Relaxed surfaces of TiZn23Se24 (P3m1)

Miller indices refer to the conventional cell with roughly a = 8.0 Å, c = 19.6 Å. A slab's termination, or an adsorbate's site, needn't be the most stable one. Unless it was free, the lattice is the bulk crystal's, which may come from another functional.

A (11-20) slab with CH3 added as an adsorbate (1 C, 3 H, 48 Se, 2 Ti and 46 Zn atoms, net moment 3 μB), relaxed in r2SCAN with the first 48 atoms held:
100
Lattice="13.911 0 0 0 19.6853 0 0 0 20.7785" pbc="T T F"
Se 8.258 5.882 6.038
Se 5.84 18.9 5.974
Se 12.911 18.941 6.033
Se 10.558 2.539 6.068
Se 3.598 2.561 6.06
Se 1.288 5.841 6.061
Se 5.921 9.121 6.056
Se 12.878 9.108 6.058
Se 3.604 12.398 6.054
Se 10.557 12.377 6.051
Se 1.277 15.668 6.065
Se 8.241 15.659 6.056
Zn 10.843 0.242 6.649
Zn 3.798 0.255 6.611
Zn 8.504 3.598 6.637
Zn 3.844 10.111 6.648
Zn 10.798 10.091 6.645
Zn 8.481 13.369 6.648
Zn 6.143 16.63 6.618
Zn 1.52 3.552 6.651
Zn 6.165 6.832 6.651
Zn 13.117 6.82 6.653
Zn 1.524 13.381 6.652
Zn 13.105 16.655 6.663
Zn -0.001 -0.002 8.163
Ti 6.956 0.023 8.163
Se 0.003 2.463 8.163
Se 6.956 2.583 8.163
Zn 4.617 3.322 8.163
Zn 11.593 3.28 8.163
Se 11.593 5.741 8.163
Se 4.627 5.773 8.163
Zn 2.319 6.598 8.163
Zn 9.277 6.569 8.163
Se 2.319 9.043 8.163
Se 9.275 9.026 8.163
Zn 6.956 9.842 8.163
Zn 13.909 9.842 8.163
Se 0.004 12.295 8.163
Se 6.956 12.3 8.163
Zn 4.637 13.117 8.163
Zn 11.593 13.084 8.163
Se 11.593 15.529 8.163
Se 4.634 15.574 8.163
Zn 2.319 16.402 8.163
Zn 9.29 16.365 8.163
Se 9.337 18.819 8.163
Se 2.319 18.864 8.163
Se 3.456 2.448 10.166
Se 10.415 2.445 10.172
Se 1.137 5.722 10.152
Se 8.097 5.749 10.169
Se 5.775 9.011 10.164
Se 12.73 9.01 10.16
Se 3.451 12.28 10.159
Se 10.409 12.284 10.166
Se 1.133 15.563 10.163
Se 8.086 15.561 10.165
Zn 12.69 16.367 10.246
Se 5.722 18.817 10.242
Se 12.758 18.855 10.18
Zn 1.116 3.232 10.253
Zn 8.087 3.279 10.28
Zn 5.75 6.537 10.263
Zn 12.711 6.534 10.258
Zn 3.432 9.809 10.265
Zn 10.388 9.812 10.26
Zn 1.11 13.089 10.259
Zn 8.066 13.088 10.262
Zn 5.735 16.341 10.279
Zn 10.403 19.644 10.267
Zn 3.389 19.663 10.265
Zn 7.252 0.219 11.73
Zn 4.955 3.51 11.701
Zn 11.887 3.554 11.712
Zn 2.628 6.779 11.694
Zn 9.585 6.821 11.703
Zn 0.317 10.065 11.699
Zn 7.274 10.068 11.699
Zn 4.953 13.313 11.704
Zn 11.911 13.346 11.697
Zn 2.644 16.568 11.729
Zn 9.584 16.625 11.699
Ti 0.027 0.033 12.289
Se 7.029 2.517 12.335
Se 0.053 2.569 12.324
Se 4.707 5.796 12.329
Se 11.654 5.836 12.335
Se 2.388 9.066 12.33
Se 9.349 9.099 12.341
Se 7.033 12.348 12.336
Se 0.072 12.352 12.331
Se 11.661 15.633 12.326
Se 2.391 18.865 12.324
Se 9.339 18.911 12.33
Se 4.714 15.587 12.355
C 13.056 19.277 14.095
H 12.026 19.647 14.126
H 13.03 18.181 14.154
H 13.609 19.669 14.954

A (11-20) slab with CH3 added as an adsorbate (1 C, 3 H, 48 Se, 2 Ti and 46 Zn atoms, net moment 3 μB), relaxed in r2SCAN with the first 48 atoms held:
100
Lattice="13.911 0 0 0 19.6853 0 0 0 20.7785" pbc="T T F"
Se 0.124 2.796 5.942
Se 7.08 2.548 6.007
Se 4.765 5.829 6.004
Se 11.692 5.892 5.998
Se 2.447 9.115 6
Se 9.398 9.149 5.991
Se 0.126 12.388 6.003
Se 7.087 12.388 5.999
Se 4.775 15.624 5.983
Se 11.717 15.664 6.003
Se 2.49 18.892 6.001
Se 9.4 18.952 6.003
Ti 0.285 0.342 6.429
Zn 7.305 0.246 6.573
Zn 5.005 3.542 6.608
Zn 11.898 3.61 6.588
Zn 2.689 6.827 6.592
Zn 9.621 6.873 6.593
Zn 0.367 10.099 6.597
Zn 7.315 10.106 6.599
Zn 5.003 13.347 6.595
Zn 11.956 13.373 6.595
Zn 2.697 16.597 6.571
Zn 9.642 16.661 6.601
Zn 3.478 -0.002 8.107
Zn 10.434 -0.002 8.109
Se 3.476 2.463 8.11
Se 10.432 2.463 8.105
Zn 1.169 3.322 8.125
Zn 8.125 3.322 8.091
Se 1.164 5.773 8.116
Se 8.12 5.773 8.099
Zn 5.795 6.569 8.105
Zn 12.75 6.569 8.111
Se 5.796 9.026 8.107
Se 12.751 9.026 8.109
Zn 3.479 9.842 8.106
Zn 10.434 9.842 8.109
Se 3.476 12.295 8.111
Se 10.431 12.295 8.104
Zn 1.159 13.117 8.108
Zn 8.115 13.117 8.108
Se 1.161 15.574 8.11
Se 8.116 15.574 8.106
Zn 5.788 16.365 8.094
Zn 12.744 16.365 8.122
Se 5.765 18.819 8.053
Se 12.72 18.819 8.163
Se 0.001 2.441 10.107
Se 6.927 2.495 10.101
Se 4.614 5.716 10.094
Se 11.573 5.722 10.104
Se 2.305 9.013 10.109
Se 9.253 9.005 10.104
Se 6.934 12.278 10.103
Se 13.895 12.278 10.105
Se 11.582 15.548 10.129
Se 4.609 15.56 10.095
Se 9.241 18.84 10.14
Se 2.372 18.901 10.149
Zn 4.507 3.223 10.24
Zn 11.59 3.247 10.2
Zn 2.279 6.539 10.218
Zn 9.24 6.536 10.205
Zn 6.909 9.804 10.205
Zn 13.873 9.806 10.206
Zn 4.59 13.091 10.202
Zn 11.554 13.07 10.207
Zn 9.247 16.331 10.206
Zn 2.263 16.46 10.203
Zn 0.033 19.621 10.199
Ti 6.829 19.661 10.227
Zn 10.8 0.216 11.643
Zn 6.093 6.781 11.634
Zn 13.076 6.783 11.64
Zn 10.762 10.045 11.642
Zn 3.801 10.074 11.647
Zn 8.456 13.296 11.639
Zn 1.483 13.356 11.63
Zn 6.179 16.531 11.617
Zn 1.5 3.509 11.677
Zn 8.473 3.527 11.653
Zn 13.09 16.635 11.654
Se 5.872 18.819 12.228
Se 3.545 2.507 12.291
Se 10.523 2.505 12.261
Se 1.23 5.805 12.279
Se 8.18 5.801 12.267
Se 5.871 9.067 12.275
Se 12.832 9.065 12.275
Se 10.525 12.323 12.281
Se 3.555 12.358 12.273
Se 1.249 15.634 12.26
Se 8.239 15.577 12.286
Se 12.856 18.919 12.283
Zn 3.244 0.047 12.389
H 2.895 17.789 14.026
C 2.705 18.861 14.056
H 1.64 19.018 14.235
H 3.266 19.293 14.886

A (11-20) slab (48 Se, 2 Ti and 46 Zn atoms, net moment 4 μB), relaxed in r2SCAN with the first 48 atoms held:
96
Lattice="13.911 0 0 0 19.6853 0 0 0 20.7785" pbc="T T F"
Se 8.258 5.882 6.038
Se 5.84 18.9 5.974
Se 12.911 18.941 6.033
Se 10.558 2.539 6.068
Se 3.598 2.561 6.06
Se 1.288 5.841 6.061
Se 5.921 9.121 6.056
Se 12.878 9.108 6.058
Se 3.604 12.398 6.054
Se 10.557 12.377 6.051
Se 1.277 15.668 6.065
Se 8.241 15.659 6.056
Zn 10.843 0.242 6.649
Zn 3.798 0.255 6.611
Zn 8.504 3.598 6.637
Zn 3.844 10.111 6.648
Zn 10.798 10.091 6.645
Zn 8.481 13.369 6.648
Zn 6.143 16.63 6.618
Zn 1.52 3.552 6.651
Zn 6.165 6.832 6.651
Zn 13.117 6.82 6.653
Zn 1.524 13.381 6.652
Zn 13.105 16.655 6.663
Zn -0.001 -0.002 8.163
Ti 6.956 0.023 8.163
Se 0.003 2.463 8.163
Se 6.956 2.583 8.163
Zn 4.617 3.322 8.163
Zn 11.593 3.28 8.163
Se 11.593 5.741 8.163
Se 4.627 5.773 8.163
Zn 2.319 6.598 8.163
Zn 9.277 6.569 8.163
Se 2.319 9.043 8.163
Se 9.275 9.026 8.163
Zn 6.956 9.842 8.163
Zn 13.909 9.842 8.163
Se 0.004 12.295 8.163
Se 6.956 12.3 8.163
Zn 4.637 13.117 8.163
Zn 11.593 13.084 8.163
Se 11.593 15.529 8.163
Se 4.634 15.574 8.163
Zn 2.319 16.402 8.163
Zn 9.29 16.365 8.163
Se 9.337 18.819 8.163
Se 2.319 18.864 8.163
Se 1.139 5.733 10.148
Se 12.731 18.844 10.143
Se 3.451 2.442 10.169
Se 10.412 2.44 10.171
Se 8.097 5.747 10.169
Se 5.775 9.008 10.163
Se 12.731 9.011 10.161
Se 3.452 12.276 10.156
Se 10.413 12.283 10.168
Se 1.139 15.573 10.172
Se 8.092 15.559 10.165
Zn 12.685 16.364 10.247
Se 5.717 18.816 10.236
Zn 1.109 3.248 10.262
Zn 8.083 3.277 10.281
Zn 5.75 6.535 10.262
Zn 12.711 6.535 10.256
Zn 3.432 9.806 10.263
Zn 10.39 9.811 10.26
Zn 1.112 13.092 10.258
Zn 8.071 13.085 10.26
Zn 5.743 16.342 10.277
Zn 3.363 19.647 10.305
Zn 10.395 19.635 10.276
Zn 7.245 0.209 11.733
Zn 4.956 3.508 11.695
Zn 11.856 3.551 11.719
Zn 2.63 6.783 11.695
Zn 9.587 6.816 11.701
Zn 0.32 10.068 11.699
Zn 7.28 10.055 11.697
Zn 4.969 13.286 11.698
Zn 11.912 13.35 11.7
Zn 2.676 16.52 11.736
Zn 9.586 16.628 11.701
Ti 0.41 0.179 11.875
Se 7.026 2.512 12.334
Se 4.706 5.794 12.328
Se 11.656 5.835 12.336
Se 2.39 9.07 12.332
Se 9.355 9.092 12.341
Se 7.047 12.333 12.336
Se 0.074 12.356 12.33
Se 11.664 15.638 12.329
Se 9.336 18.911 12.341
Se 0.047 2.633 12.356
Se 4.748 15.555 12.357
Se 2.58 18.794 12.47
